Relaxed surfaces of Ag3CuRh2O6 (C2/m)

Miller indices refer to the conventional cell with roughly a = 5.3 Å, b = 9.2 Å, c = 6.5 Å, beta = 105.8°. A slab's termination, or an adsorbate's site, needn't be the most stable one. Unless it was free, the lattice is the bulk crystal's, which may come from another functional.

A (100) slab (12 Ag, 4 Cu, 24 O and 8 Rh atoms), relaxed in RPBE:
48
Lattice="6.5657 0 0 0 9.3636 0 0 0 23.3884" pbc="T T F"
O 4.565 3.11 7.272
O 4.565 6.254 7.272
O 4.602 0 7.353
Ag 0.096 0 7.836
Ag 0.052 3.14 7.833
Cu 3.454 4.682 7.767
Ag 0.052 6.224 7.833
Rh 3.459 1.586 7.856
Rh 3.459 7.778 7.856
O 2.199 0 8.256
O 2.156 3.179 8.344
O 2.156 6.185 8.344
O 3.771 1.58 9.812
O 3.771 7.783 9.812
O 3.806 4.682 10.008
Cu 2.502 0 10.371
Ag 5.855 1.598 10.376
Rh 2.573 3.139 10.394
Rh 2.573 6.225 10.394
Ag 5.855 7.766 10.376
Ag 5.87 4.682 10.455
O 1.339 1.593 10.971
O 1.37 4.682 10.955
O 1.339 7.77 10.971
O 2.978 0 12.433
O 3.009 3.088 12.417
O 3.009 6.275 12.417
Ag 5.043 0 12.932
Rh 1.775 1.543 12.994
Ag 5.058 3.084 13.011
Cu 1.846 4.682 13.017
Ag 5.058 6.28 13.011
Rh 1.775 7.821 12.994
O 0.542 0 13.38
O 0.577 3.101 13.576
O 0.577 6.262 13.576
O 2.192 1.503 15.044
O 2.192 7.861 15.044
O 2.149 4.682 15.131
Rh 0.889 3.096 15.532
Rh 0.889 6.268 15.532
Cu 0.894 0 15.621
Ag 4.296 1.542 15.555
Ag 4.252 4.682 15.552
Ag 4.296 7.822 15.555
O 6.312 4.682 16.035
O 6.349 1.572 16.116
O 6.349 7.791 16.116

A (100) slab with H added as an adsorbate (12 Ag, 4 Cu, 1 H, 24 O and 8 Rh atoms), relaxed in RPBE with the first 27 atoms held:
49
Lattice="6.5657 0 0 0 9.3636 0 0 0 23.3884" pbc="T T F"
O 4.565 3.11 6.022
O 4.565 6.254 6.022
O 4.601 0 6.103
Cu 3.454 4.682 6.517
Ag 0.096 0 6.586
Rh 3.459 1.586 6.606
Ag 0.052 3.14 6.582
Ag 0.052 6.223 6.582
Rh 3.459 7.778 6.606
O 2.199 0 7.007
O 2.156 3.179 7.094
O 2.156 6.185 7.094
O 3.771 1.581 8.562
O 3.771 7.783 8.562
O 3.806 4.682 8.758
Cu 2.502 0 9.121
Ag 5.856 1.598 9.126
Rh 2.573 3.139 9.144
Rh 2.573 6.225 9.144
Ag 5.856 7.766 9.126
Ag 5.87 4.682 9.205
O 1.339 1.593 9.721
O 1.369 4.682 9.706
O 1.339 7.77 9.721
O 2.978 0 11.182
O 3.009 3.088 11.167
O 3.009 6.275 11.167
Ag 5.048 0.011 11.663
Rh 1.786 1.546 11.741
Cu 1.828 4.693 11.739
Rh 1.758 7.823 11.745
Ag 5.067 3.085 11.757
Ag 5.049 6.3 11.767
O 0.528 0.014 12.167
O 0.587 3.1 12.341
O 0.542 6.31 12.36
O 2.287 1.524 13.753
O 2.206 4.691 13.781
O 2.132 7.849 13.815
Ag 4.392 1.542 14.291
Rh 0.967 3.081 14.291
Ag 4.312 4.676 14.288
Rh 0.952 6.182 14.325
Ag 4.186 7.826 14.305
Cu 0.977 0.052 14.377
O 6.38 4.63 14.841
O 6.438 1.558 14.922
O 6.257 7.781 15.015
H 6.208 7.739 15.985

A (100) slab with H added as an adsorbate (12 Ag, 4 Cu, 1 H, 24 O and 8 Rh atoms, net moment 1.9 μB), relaxed in RPBE with the first 27 atoms held:
49
Lattice="6.5657 0 0 0 9.3636 0 0 0 23.3884" pbc="T T F"
O 4.565 3.11 6.022
O 4.565 6.254 6.022
O 4.601 0 6.103
Cu 3.454 4.682 6.517
Ag 0.096 0 6.586
Rh 3.459 1.586 6.606
Ag 0.052 3.14 6.582
Ag 0.052 6.223 6.582
Rh 3.459 7.778 6.606
O 2.199 0 7.007
O 2.156 3.179 7.094
O 2.156 6.185 7.094
O 3.771 1.581 8.562
O 3.771 7.783 8.562
O 3.806 4.682 8.758
Cu 2.502 0 9.121
Ag 5.856 1.598 9.126
Rh 2.573 3.139 9.144
Rh 2.573 6.225 9.144
Ag 5.856 7.766 9.126
Ag 5.87 4.682 9.205
O 1.339 1.593 9.721
O 1.369 4.682 9.706
O 1.339 7.77 9.721
O 2.978 0 11.182
O 3.009 3.088 11.167
O 3.009 6.275 11.167
Rh 1.767 1.54 11.714
Cu 1.834 4.676 11.746
Ag 5.052 9.356 11.724
Ag 5.06 3.073 11.757
Ag 5.06 6.273 11.757
Rh 1.774 7.818 11.769
O 0.565 9.357 12.134
O 0.564 3.069 12.346
O 0.568 6.258 12.345
O 2.225 7.735 13.738
O 2.283 1.543 13.776
O 2.201 4.666 13.789
H 1.96 0.658 14.069
Rh 0.92 3.124 14.323
Ag 4.297 4.665 14.293
Rh 0.937 6.229 14.3
Ag 4.236 7.637 14.346
Ag 4.349 1.664 14.415
O 6.368 4.662 14.814
Cu 6.393 9.318 14.998
O 6.236 7.511 15.091
O 6.331 1.775 15.151

A (100) slab with C added as an adsorbate (12 Ag, 1 C, 4 Cu, 24 O and 8 Rh atoms, net moment 0.5 μB), relaxed in RPBE with the first 27 atoms held:
49
Lattice="6.5657 0 0 0 9.3636 0 0 0 23.3884" pbc="T T F"
O 4.565 3.11 6.022
O 4.565 6.254 6.022
O 4.601 0 6.103
Cu 3.454 4.682 6.517
Ag 0.096 0 6.586
Rh 3.459 1.586 6.606
Ag 0.052 3.14 6.582
Ag 0.052 6.223 6.582
Rh 3.459 7.778 6.606
O 2.199 0 7.007
O 2.156 3.179 7.094
O 2.156 6.185 7.094
O 3.771 1.581 8.562
O 3.771 7.783 8.562
O 3.806 4.682 8.758
Cu 2.502 0 9.121
Ag 5.856 1.598 9.126
Rh 2.573 3.139 9.144
Rh 2.573 6.225 9.144
Ag 5.856 7.766 9.126
Ag 5.87 4.682 9.205
O 1.339 1.593 9.721
O 1.369 4.682 9.706
O 1.339 7.77 9.721
O 2.978 0 11.182
O 3.009 3.088 11.167
O 3.009 6.275 11.167
Ag 5.041 0.002 11.665
Rh 1.776 1.529 11.737
Ag 5.087 6.275 11.701
Rh 1.753 7.78 11.736
Ag 5.05 3.071 11.764
Cu 1.785 4.708 11.763
O 0.541 9.342 12.116
O 0.562 6.256 12.244
O 0.563 3.074 12.337
O 2.191 1.462 13.784
O 2.184 4.65 13.815
O 2.198 7.806 13.767
Ag 4.319 7.758 14.241
Ag 4.291 1.518 14.304
Rh 0.898 3.059 14.271
Ag 4.283 4.668 14.266
Cu 0.886 9.342 14.341
Rh 1.044 6.229 14.628
O 6.31 4.63 14.82
O 6.336 7.803 14.833
O 6.346 1.554 14.852
C 1.751 6.248 16.129

A (100) slab with C added as an adsorbate (12 Ag, 1 C, 4 Cu, 24 O and 8 Rh atoms, net moment 1 μB), relaxed in RPBE with the first 27 atoms held:
49
Lattice="6.5657 0 0 0 9.3636 0 0 0 23.3884" pbc="T T F"
O 4.565 3.11 6.022
O 4.565 6.254 6.022
O 4.601 0 6.103
Cu 3.454 4.682 6.517
Ag 0.096 0 6.586
Rh 3.459 1.586 6.606
Ag 0.052 3.14 6.582
Ag 0.052 6.223 6.582
Rh 3.459 7.778 6.606
O 2.199 0 7.007
O 2.156 3.179 7.094
O 2.156 6.185 7.094
O 3.771 1.581 8.562
O 3.771 7.783 8.562
O 3.806 4.682 8.758
Cu 2.502 0 9.121
Ag 5.856 1.598 9.126
Rh 2.573 3.139 9.144
Rh 2.573 6.225 9.144
Ag 5.856 7.766 9.126
Ag 5.87 4.682 9.205
O 1.339 1.593 9.721
O 1.369 4.682 9.706
O 1.339 7.77 9.721
O 2.978 0 11.182
O 3.009 3.088 11.167
O 3.009 6.275 11.167
Rh 1.744 1.556 11.738
Rh 1.791 7.823 11.74
Ag 5.035 9.357 11.666
Ag 5.056 3.098 11.751
Cu 1.817 4.668 11.774
Ag 5.06 6.277 11.753
O 0.528 9.335 12.125
O 0.549 3.125 12.289
O 0.577 6.283 12.327
O 2.294 7.841 13.722
O 2.005 1.496 13.802
O 2.169 4.712 13.853
Cu 0.906 0.022 14.296
Ag 5.007 1.525 14.308
Ag 4.256 4.74 14.269
Rh 0.935 6.292 14.262
Ag 4.388 7.904 14.276
Rh 0.809 3.021 14.389
O 6.287 4.798 14.795
O 6.442 7.881 14.879
C 1.061 2.828 16.202
O 1.227 2.736 17.346

A (100) slab with N added as an adsorbate (12 Ag, 4 Cu, 1 N, 24 O and 8 Rh atoms), relaxed in RPBE with the first 27 atoms held:
49
Lattice="6.5657 0 0 0 9.3636 0 0 0 23.3884" pbc="T T F"
O 4.565 3.11 6.022
O 4.565 6.254 6.022
O 4.601 0 6.103
Cu 3.454 4.682 6.517
Ag 0.096 0 6.586
Rh 3.459 1.586 6.606
Ag 0.052 3.14 6.582
Ag 0.052 6.223 6.582
Rh 3.459 7.778 6.606
O 2.199 0 7.007
O 2.156 3.179 7.094
O 2.156 6.185 7.094
O 3.771 1.581 8.562
O 3.771 7.783 8.562
O 3.806 4.682 8.758
Cu 2.502 0 9.121
Ag 5.856 1.598 9.126
Rh 2.573 3.139 9.144
Rh 2.573 6.225 9.144
Ag 5.856 7.766 9.126
Ag 5.87 4.682 9.205
O 1.339 1.593 9.721
O 1.369 4.682 9.706
O 1.339 7.77 9.721
O 2.978 0 11.182
O 3.009 3.088 11.167
O 3.009 6.275 11.167
Ag 5.049 0.011 11.646
Rh 1.776 1.534 11.741
Rh 1.768 7.832 11.745
Cu 1.849 4.698 11.802
Ag 5.055 6.298 11.768
Ag 5.102 3.123 11.869
O 0.52 0.002 12.162
O 0.562 6.3 12.361
O 0.67 3.109 12.503
O 2.496 1.185 13.648
O 2.161 7.923 13.785
O 2.196 4.954 13.932
Rh 0.845 6.407 14.322
Ag 4.243 7.915 14.32
Cu 0.852 0.038 14.419
N 2.654 2.211 14.435
Ag 4.285 4.952 14.379
Rh 1.162 3.318 14.514
O 6.3 4.846 14.874
O 6.266 7.876 14.924
Ag 4.684 2.069 14.979
O 0.15 1.726 15.163

A (100) slab with N added as an adsorbate (12 Ag, 4 Cu, 1 N, 24 O and 8 Rh atoms, net moment 0.5 μB), relaxed in RPBE with the first 27 atoms held:
49
Lattice="6.5657 0 0 0 9.3636 0 0 0 23.3884" pbc="T T F"
O 4.565 3.11 6.022
O 4.565 6.254 6.022
O 4.601 0 6.103
Cu 3.454 4.682 6.517
Ag 0.096 0 6.586
Rh 3.459 1.586 6.606
Ag 0.052 3.14 6.582
Ag 0.052 6.223 6.582
Rh 3.459 7.778 6.606
O 2.199 0 7.007
O 2.156 3.179 7.094
O 2.156 6.185 7.094
O 3.771 1.581 8.562
O 3.771 7.783 8.562
O 3.806 4.682 8.758
Cu 2.502 0 9.121
Ag 5.856 1.598 9.126
Rh 2.573 3.139 9.144
Rh 2.573 6.225 9.144
Ag 5.856 7.766 9.126
Ag 5.87 4.682 9.205
O 1.339 1.593 9.721
O 1.369 4.682 9.706
O 1.339 7.77 9.721
O 2.978 0 11.182
O 3.009 3.088 11.167
O 3.009 6.275 11.167
Rh 1.769 1.529 11.733
Ag 5.088 6.274 11.743
Rh 1.758 7.791 11.74
Ag 5.038 9.362 11.659
Ag 5.044 3.06 11.759
Cu 1.798 4.693 11.756
O 0.53 9.349 12.111
O 0.549 3.064 12.326
O 0.588 6.273 12.352
O 2.185 7.843 13.737
O 2.179 1.465 13.788
O 2.182 4.608 13.771
Ag 4.287 1.514 14.314
Rh 0.902 3.049 14.263
Ag 4.258 4.653 14.283
Ag 4.279 7.76 14.277
Cu 0.871 9.341 14.343
Rh 1.002 6.216 14.56
O 6.325 4.676 14.735
O 6.328 7.744 14.788
O 6.34 1.544 14.874
N 1.975 6.258 15.909

A (100) slab with N added as an adsorbate (12 Ag, 4 Cu, 1 N, 24 O and 8 Rh atoms, net moment 1.5 μB), relaxed in RPBE with the first 27 atoms held:
49
Lattice="6.5657 0 0 0 9.3636 0 0 0 23.3884" pbc="T T F"
O 4.565 3.11 6.022
O 4.565 6.254 6.022
O 4.601 0 6.103
Cu 3.454 4.682 6.517
Ag 0.096 0 6.586
Rh 3.459 1.586 6.606
Ag 0.052 3.14 6.582
Ag 0.052 6.223 6.582
Rh 3.459 7.778 6.606
O 2.199 0 7.007
O 2.156 3.179 7.094
O 2.156 6.185 7.094
O 3.771 1.581 8.562
O 3.771 7.783 8.562
O 3.806 4.682 8.758
Cu 2.502 0 9.121
Ag 5.856 1.598 9.126
Rh 2.573 3.139 9.144
Rh 2.573 6.225 9.144
Ag 5.856 7.766 9.126
Ag 5.87 4.682 9.205
O 1.339 1.593 9.721
O 1.369 4.682 9.706
O 1.339 7.77 9.721
O 2.978 0 11.182
O 3.009 3.088 11.167
O 3.009 6.275 11.167
Ag 5.051 0.01 11.683
Rh 1.788 1.545 11.747
Rh 1.765 7.823 11.725
Ag 5.067 3.076 11.765
Cu 1.833 4.694 11.776
Ag 5.047 6.285 11.768
O 0.537 0.012 12.182
O 0.534 6.29 12.347
O 0.592 3.093 12.352
O 2.172 7.87 13.736
O 2.293 1.512 13.753
O 2.259 4.623 13.824
Ag 4.398 1.519 14.296
Rh 0.984 3.077 14.295
Ag 4.351 4.614 14.296
Cu 1.017 0.013 14.445
Rh 0.96 6.276 14.353
Ag 4.016 7.712 14.682
O 6.412 4.646 14.845
O 6.454 1.545 14.915
N 0.241 7.745 15.298
O 5.743 7.757 15.966

A (13-1) slab (30 Ag, 10 Cu, 60 O and 20 Rh atoms), relaxed in r2SCAN:
120
Lattice="7.1271 0 0 -0.6316 16.5043 0 0 0 25.6809" pbc="T T F"
O 1.757 0.81 7.287
O 0.441 3.569 7.344
O 6.295 6.33 7.295
O 5.005 9.062 7.287
O 3.689 11.821 7.344
O 2.415 14.582 7.295
Rh 2.136 2.656 7.819
Rh 0.831 5.452 7.819
Cu 6.651 8.17 7.77
Rh 5.384 10.908 7.819
Rh 4.078 13.704 7.819
Cu 2.772 16.422 7.77
Ag 5.766 2.712 7.875
Ag 4.49 5.485 7.852
Ag 3.207 8.217 7.854
Ag 1.886 10.964 7.875
Ag 0.611 13.738 7.852
Ag 6.455 16.469 7.854
O 3.946 1.788 8.297
O 2.636 4.596 8.296
O 1.324 7.403 8.298
O 0.066 10.04 8.297
O 5.884 12.848 8.296
O 4.572 15.656 8.298
O 1.813 2.533 9.74
O 0.532 5.285 9.741
O 5.061 10.785 9.74
O 3.779 13.537 9.741
O 6.334 8.024 9.89
O 2.455 16.276 9.89
Ag -0.028 1.653 10.296
Rh 3.543 1.658 10.306
Cu 2.286 4.433 10.29
Ag 5.814 4.419 10.304
Rh 0.954 7.178 10.307
Rh -0.336 9.91 10.306
Ag 3.219 9.905 10.296
Ag 1.935 12.671 10.304
Cu 5.534 12.685 10.29
Rh 4.202 15.43 10.307
Ag 4.515 7.173 10.364
Ag 0.635 15.425 10.364
O 5.277 0.806 10.898
O 3.988 3.567 10.864
O 2.702 6.305 10.867
O 1.398 9.058 10.898
O 0.109 11.819 10.864
O 5.95 14.557 10.867
O 3.116 1.473 12.28
O 1.815 4.216 12.268
O 0.532 6.968 12.285
O 6.364 9.725 12.28
O 5.063 12.469 12.268
O 3.78 15.22 12.285
Ag 1.293 0.607 12.84
Cu 4.857 0.607 12.84
Ag -0.004 3.367 12.843
Rh 3.562 3.361 12.839
Rh 2.272 6.106 12.842
Ag 5.838 6.099 12.838
Cu 0.977 8.859 12.84
Ag 4.541 8.859 12.84
Rh -0.318 11.613 12.839
Ag 3.244 11.619 12.843
Ag 1.958 14.351 12.838
Rh 5.52 14.358 12.842
O 5.302 2.499 13.396
O 4.019 5.25 13.413
O 2.718 7.993 13.401
O 1.423 10.751 13.396
O 0.139 13.502 13.413
O 5.966 16.246 13.401
O 4.436 0.409 14.783
O 3.132 3.162 14.814
O 1.846 5.9 14.817
O 0.557 8.661 14.783
O 6.38 11.414 14.814
O 5.093 14.152 14.817
Ag 1.319 2.294 15.317
Ag 4.567 10.546 15.317
Rh 4.88 2.289 15.374
Ag 0.02 5.048 15.377
Cu 3.548 5.033 15.39
Rh 2.291 7.809 15.375
Ag 5.862 7.814 15.385
Rh 1.001 10.541 15.374
Cu -0.332 13.285 15.39
Ag 3.267 13.3 15.377
Ag 1.983 16.066 15.385
Rh 5.538 16.061 15.375
O 6.627 1.442 15.791
O 2.748 9.695 15.791
O 5.302 4.182 15.94
O 4.021 6.933 15.941
O 1.423 12.434 15.94
O 0.142 15.185 15.941
O 4.51 2.063 17.383
O 3.198 4.871 17.385
O 1.888 7.679 17.384
O 0.631 10.315 17.383
O 6.445 13.123 17.385
O 5.136 15.931 17.384
Ag 2.627 1.25 17.827
Ag 1.344 3.981 17.829
Ag 0.068 6.754 17.805
Ag 5.875 9.502 17.827
Ag 4.592 12.233 17.829
Ag 3.316 15.007 17.806
Cu 6.31 1.297 17.911
Rh 5.003 4.015 17.862
Rh 3.698 6.811 17.862
Cu 2.431 9.549 17.911
Rh 1.124 12.267 17.862
Rh -0.181 15.063 17.862
O 5.393 5.897 18.337
O 1.514 14.149 18.337
O 0.829 0.404 18.394
O 6.667 3.137 18.385
O 4.077 8.656 18.394
O 2.787 11.389 18.385

A (100) slab (18 Ag, 6 Cu, 36 O and 12 Rh atoms), relaxed in r2SCAN:
72
Lattice="6.4536 0 0 0 9.1175 0 0 0 28.2106" pbc="T T F"
O 3.79 1.509 7.295
O 3.81 4.559 7.347
O 3.79 7.609 7.295
Cu 2.683 0 7.781
Rh 2.661 3.014 7.823
Rh 2.661 6.103 7.823
Ag 5.781 1.501 7.859
Ag 5.806 4.559 7.88
Ag 5.781 7.616 7.859
O 1.38 1.459 8.301
O 1.395 4.559 8.315
O 1.38 7.658 8.301
O 3.001 3.04 9.745
O 3.001 6.078 9.745
O 3.035 0 9.897
Rh 1.813 1.509 10.308
Ag 5.034 3.017 10.301
Cu 1.767 4.559 10.292
Ag 5.034 6.1 10.301
Rh 1.813 7.608 10.308
Ag 5.056 0 10.364
O 0.615 0 10.902
O 0.59 3.04 10.86
O 0.59 6.077 10.86
O 2.284 1.523 12.285
O 2.278 4.559 12.255
O 2.284 7.594 12.285
Ag 4.302 1.534 12.85
Rh 1.067 3.038 12.834
Ag 4.29 4.559 12.825
Rh 1.067 6.079 12.834
Ag 4.302 7.583 12.85
Cu 1.087 0 12.855
O 6.319 1.509 13.409
O 6.3 4.559 13.401
O 6.319 7.608 13.409
O 1.57 0 14.809
O 1.552 3.05 14.801
O 1.552 6.068 14.801
Ag 3.58 0 15.385
Rh 0.35 1.52 15.377
Ag 3.569 3.024 15.361
Cu 0.33 4.559 15.355
Ag 3.569 6.093 15.361
Rh 0.35 7.597 15.377
O 5.586 3.035 15.925
O 5.586 6.082 15.925
O 5.592 0 15.955
O 0.802 4.559 17.308
O 0.826 1.519 17.35
O 0.826 7.599 17.35
Ag 2.815 4.559 17.846
Cu 6.103 0 17.918
Ag 2.836 1.541 17.909
Rh 6.058 3.049 17.902
Rh 6.058 6.068 17.902
Ag 2.836 7.576 17.909
O 4.835 4.559 18.314
O 4.869 1.519 18.465
O 4.869 7.599 18.465
O 0.022 0 19.895
O 0.037 3.1 19.91
O 0.037 6.018 19.91
Ag 2.065 0 20.33
Rh 5.21 1.545 20.388
Ag 2.09 3.058 20.351
Cu 5.188 4.559 20.429
Ag 2.09 6.06 20.351
Rh 5.21 7.573 20.388
O 4.06 0 20.863
O 4.081 3.05 20.915
O 4.081 6.067 20.915

A (001) slab (12 Ag, 4 Cu, 24 O and 8 Rh atoms, net moment 0.8 μB), relaxed in r2SCAN with the first 18 atoms held:
48
Lattice="5.2648 0 0 0 9.1175 0 0 0 24.7231" pbc="T T F"
Ag 0 0 11.315
Ag 2.632 1.528 11.315
Ag 0 3.031 11.315
Ag 2.632 4.559 11.315
Ag 0 6.087 11.315
Ag 2.632 7.589 11.315
O 0.003 0 13.409
O 2.626 1.516 13.408
O 5.258 3.043 13.408
O 2.635 4.559 13.409
O 5.258 6.075 13.408
O 2.626 7.601 13.408
Cu 1.751 0 14.419
Rh 4.383 1.52 14.419
Rh 1.751 3.039 14.419
Cu 4.383 4.559 14.419
Rh 1.751 6.079 14.419
Rh 4.383 7.597 14.419
O 1.729 0 7.327
O 4.42 1.556 7.276
O 1.775 3.016 7.257
O 1.775 6.102 7.257
O 4.42 7.562 7.276
O 4.351 4.559 7.35
Cu 3.535 0 8.173
Rh 0.883 1.53 8.19
Rh 3.507 3.034 8.196
Cu 0.903 4.559 8.175
Rh 3.507 6.084 8.196
Rh 0.883 7.588 8.19
O 5.248 0 9.224
O 2.643 1.519 9.237
O 0.013 3.044 9.237
O 2.593 4.559 9.229
O 0.013 6.074 9.237
O 2.643 7.599 9.237
O 3.509 0 15.405
O 0.871 1.523 15.407
O 3.504 3.036 15.407
O 0.876 4.559 15.405
O 3.504 6.081 15.407
O 0.871 7.595 15.407
Ag 3.528 0 17.648
Ag 0.852 1.544 17.65
Ag 3.484 3.015 17.65
Ag 0.896 4.559 17.648
Ag 3.484 6.102 17.65
Ag 0.852 7.574 17.65

A (11-1) slab (18 Ag, 6 Cu, 36 O and 12 Rh atoms), relaxed in r2SCAN:
72
Lattice="7.1271 0 0 -2.5862 10.2058 0 0 0 26.6903" pbc="T T F"
O 0.541 7.948 7.553
O 1.872 2.884 7.675
Ag -2.28 9.999 7.652
Cu 0.332 9.693 7.965
O 2.759 9.726 8.112
O 4.185 4.597 8.315
Rh 3.482 2.863 8.523
Ag 0.067 2.629 8.61
Ag -1.252 7.576 8.573
Rh 2.226 7.812 8.572
O 3.122 0.928 9.076
O 1.847 5.966 9.168
O 5.313 2.278 9.458
O 4.018 7.347 9.503
Rh 4.881 0.356 9.893
Rh 3.558 5.437 9.908
Ag 0.038 5.394 9.99
Ag 1.344 0.38 10.122
O 1.852 8.611 10.326
O 3.123 3.485 10.351
O 5.312 4.946 10.859
O 4.006 10.06 10.88
Ag 1.289 3.042 11.308
Cu 4.886 3.038 11.29
Ag 0.013 8.123 11.273
Cu 3.59 8.145 11.305
O 4.413 1.144 11.738
O 3.112 6.241 11.755
O -0.531 2.581 12.247
O -1.807 7.683 12.228
Ag 2.609 0.662 12.702
Rh 6.139 0.655 12.673
Ag 1.299 5.748 12.684
Rh 4.862 5.758 12.662
O 4.399 3.836 13.098
O 3.103 8.933 13.1
O 0.77 0.199 13.611
O -0.525 5.296 13.612
Ag 2.575 3.384 14.026
Rh 6.139 3.374 14.048
Ag 1.265 8.47 14.008
Rh 4.862 8.477 14.037
O 5.68 1.449 14.482
O 4.405 6.551 14.463
O 0.762 2.891 14.955
O -0.539 7.987 14.972
Cu 0.284 0.987 15.405
Ag 3.861 1.009 15.438
Cu -1.012 6.094 15.42
Ag 2.584 6.09 15.402
O 4.409 9.278 15.83
O 5.689 4.186 15.851
O 2.023 0.521 16.384
O 0.751 5.647 16.359
Ag 2.53 8.75 16.588
Ag 3.836 3.737 16.72
Rh 0.316 3.695 16.801
Rh -1.007 8.776 16.818
O -0.144 1.785 17.207
O -1.439 6.853 17.252
O 2.027 3.166 17.542
O 0.752 8.203 17.635
Rh 1.648 1.32 18.139
Ag 5.126 1.556 18.138
Ag 3.807 6.502 18.1
Rh 0.392 6.268 18.187
O -0.311 4.535 18.394
O -1.473 9.612 18.598
Cu 0.956 9.646 18.745
O 2.002 6.246 19.034
Ag 3.567 9.338 19.058
O 3.333 1.185 19.157

A (021) slab (18 Ag, 6 Cu, 36 O and 12 Rh atoms), relaxed in r2SCAN:
72
Lattice="5.2648 0 0 1.7374 15.404 0 0 0 25.4233" pbc="T T F"
O 1.989 13.812 7.642
O 1.289 6.123 7.819
O 6.131 11.044 7.884
O 5.441 3.365 8.003
Cu 5.529 13.595 8.093
Ag 2.898 0.664 8.175
Ag 3.44 8.252 8.161
Rh 1.668 4.426 8.421
Rh 2.466 12.005 8.352
Ag 0.226 0.059 8.995
O 2.647 2.65 9.038
O 3.401 10.276 9.016
O 4.196 12.794 9.047
O 3.446 5.073 9.121
Ag 6.117 7.661 9.064
Rh 4.398 3.445 9.607
Rh 5.179 11.074 9.572
O 0.902 4.281 10.227
O 6.059 9.375 10.233
O 1.679 11.945 10.153
O 5.316 1.724 10.271
Ag 3.53 6.683 10.405
Ag 4.314 14.437 10.415
Cu 2.586 10.168 10.838
Cu 1.783 2.518 10.872
O 4.32 11.008 11.438
O 2.639 0.783 11.543
O 3.512 3.335 11.47
Ag 0.892 5.941 11.525
O 3.504 8.44 11.524
Ag 1.702 13.625 11.451
Rh 4.397 1.609 12.089
Rh 5.236 9.306 12.084
O 1.748 10.114 12.64
O 0.886 2.432 12.691
Ag 3.527 5.019 12.742
Ag 4.349 12.698 12.692
O 1.726 15.285 12.744
O 0.864 7.604 12.794
Rh 1.742 0.704 13.346
Rh 2.642 8.411 13.35
O 3.5 1.529 13.892
O 4.373 9.277 13.91
Ag 1.72 11.776 13.909
Ag 0.909 4.093 13.983
O 3.557 6.709 13.996
O 4.364 14.381 13.964
Cu 5.291 7.55 14.595
Cu 6.093 15.198 14.563
Ag 3.563 3.28 15.019
Ag 4.347 11.034 15.029
O 0.823 0.589 15.164
O 1.819 8.343 15.201
O 1.71 13.435 15.208
O 0.933 5.774 15.28
Rh 3.478 14.271 15.828
Rh 2.698 6.644 15.861
O 4.43 12.643 16.313
Ag 0.649 2.254 16.44
O 3.68 4.924 16.387
O 4.476 7.441 16.418
Ag 1.76 10.056 16.37
O 5.229 15.066 16.396
Rh 6.208 13.29 17.014
Rh 5.411 5.713 17.081
Ag 3.241 1.649 17.259
Cu 2.347 4.123 17.34
Ag 4.437 9.466 17.273
O 2.435 14.351 17.432
O 1.745 6.674 17.55
O 1.323 11.594 17.615
O 0.623 3.906 17.791

A (110) slab (18 Ag, 6 Cu, 36 O and 12 Rh atoms), relaxed in r2SCAN:
72
Lattice="6.4536 0 0 1.4388 10.4296 0 0 0 28.1649" pbc="T T F"
O 6.211 9.174 7.527
Cu 4.923 0.694 7.692
O 5.18 2.528 7.768
Ag 1.584 8.282 8.123
Ag 0.706 2.469 8.352
O 3.534 7.671 8.655
O 2.688 2.191 8.757
Rh 4.011 3.705 8.89
Rh 4.809 9.146 8.897
O 5.177 5.315 9.141
O 4.507 0.243 9.536
Ag 0.729 5.163 9.608
Ag 0.109 0.044 9.939
O 2.772 4.933 10.001
Rh 4.019 6.506 10.222
O 3.555 10.072 10.245
Rh 3.209 1.328 10.471
O 5.265 8.087 10.502
O 4.372 2.956 10.657
Ag 7.283 7.801 11.01
Ag 6.412 2.713 11.181
O 2.837 7.568 11.543
O 1.975 2.43 11.662
Cu 3.174 4.028 11.847
Cu 4.022 9.165 11.895
O 4.445 5.561 12
O 3.732 0.397 12.204
Ag 6.454 5.336 12.572
Ag 5.744 0.141 12.687
O 2.016 5.054 13.098
O 2.744 10.273 13.109
Rh 3.272 6.628 13.289
Rh 2.489 1.461 13.373
O 4.502 8.224 13.544
O 3.681 3.072 13.62
Ag 6.519 7.947 14.029
Ag 5.69 2.808 14.125
O 2.074 7.683 14.533
O 1.253 2.53 14.61
Rh 3.266 9.294 14.781
Rh 2.484 4.127 14.865
O 3.011 0.482 15.044
O 3.739 5.701 15.056
Ag 5.027 0.184 15.466
Ag 5.755 5.419 15.581
O 2.024 10.358 15.949
O 1.311 5.194 16.153
Cu 1.733 1.59 16.259
Cu 2.581 6.727 16.307
O 3.78 8.325 16.491
O 2.918 3.187 16.611
Ag 5.797 8.042 16.973
Ag 4.926 2.954 17.144
O 1.384 7.799 17.497
O 0.49 2.668 17.652
Rh 2.546 9.427 17.683
O 2.2 0.683 17.908
Rh 1.737 4.249 17.932
Ag 4.208 0.282 18.215
O 2.984 5.822 18.152
Ag 5.027 5.592 18.546
O 6.264 0.083 18.617
O 7.031 5.44 19.013
Rh 0.946 1.609 19.257
Rh 1.745 7.05 19.263
O 3.067 8.564 19.397
O 2.221 3.084 19.499
Ag 5.049 8.286 19.802
Ag 4.171 2.472 20.031
O 7.029 8.227 20.386
Cu 7.286 10.061 20.461
O 5.997 1.581 20.627
